Relaxed surfaces of MoO3 (Pnma)

Miller indices refer to the conventional cell with roughly a = 13.9 Å, b = 3.7 Å, c = 4.0 Å. A slab's termination, or an adsorbate's site, needn't be the most stable one. Unless it was free, the lattice is the bulk crystal's, which may come from another functional.

A (100) slab (4 Mo and 12 O atoms), relaxed in r2SCAN+D4:
16
Lattice="3.6733 0 0 0 3.9117 0 0 0 27.8011" pbc="T T F"
O 2.755 3.776 7.276
Mo 2.755 3.61 8.933
O 2.755 1.878 9.154
O 0.918 0 9.473
O 2.755 0 11.314
O 0.918 2.032 11.629
Mo 0.918 0.303 11.851
O 0.918 0.136 13.51
O 2.755 2.092 14.291
Mo 2.755 2.259 15.95
O 2.755 0.076 16.172
O 0.918 1.956 16.488
O 2.755 1.956 18.328
O 0.918 3.834 18.647
Mo 0.918 1.655 18.868
O 0.918 1.82 20.525
